Relaxed crystal structures

EuBN (Cmcm), relaxed in r2SCAN:
{"group": "Cmcm", "cell": {"a": 3.768, "b": 12.295, "c": 3.433}, "sites": [["Eu", "4c", 0, 0.1456, 0.25], ["B", "4c", 0, 0.4601, 0.25], ["N", "4c", 0, 0.3449, 0.25]]}

LiMnB4 (P6/mmm), relaxed in PBE:
{"group": "P6/mmm", "cell": {"a": 2.949, "c": 6.652}, "sites": [["Mn", "1a", 0, 0, 0], ["Li", "1b", 0, 0, 0.5], ["B", "4h", "1/3", "2/3", 0.2234]]}

CrCuB (Cmcm), relaxed in r2SCAN:
{"group": "Cmcm", "cell": {"a": 3.003, "b": 13.208, "c": 2.922}, "sites": [["Cr", "4c", 0, 0.4161, 0.25], ["Cu", "4c", 0, 0.2025, 0.25], ["B", "4c", 0, 0.0372, 0.25]]}

VAlB4 (Pmmm), relaxed in r2SCAN:
{"group": "Pmmm", "cell": {"a": 2.973, "b": 5.159, "c": 3.164}, "sites": [["V", "1a", 0, 0, 0], ["Al", "1f", 0.5, 0.5, 0], ["B", "2n", 0, 0.333, 0.5], ["B", "2p", 0.5, 0.1659, 0.5]]}

VAlB4 (Immm), relaxed in r2SCAN:
{"group": "Immm", "cell": {"a": 2.958, "b": 5.121, "c": 6.446}, "sites": [["V", "2a", 0, 0, 0], ["Al", "2c", 0.5, 0.5, 0], ["B", "8l", 0, 0.3348, 0.2485]]}

LiMnB4 (Immm), relaxed in r2SCAN:
{"group": "Immm", "cell": {"a": 2.988, "b": 5.132, "c": 6.216}, "sites": [["Mn", "2a", 0, 0, 0], ["Li", "2c", 0.5, 0.5, 0], ["B", "8l", 0, 0.3353, 0.2514]]}

VZnB (Cmcm), relaxed in r2SCAN:
{"group": "Cmcm", "cell": {"a": 3.033, "b": 14.526, "c": 2.94}, "sites": [["V", "4c", 0, 0.4209, 0.25], ["Zn", "4c", 0, 0.1962, 0.25], ["B", "4c", 0, 0.0315, 0.25]]}
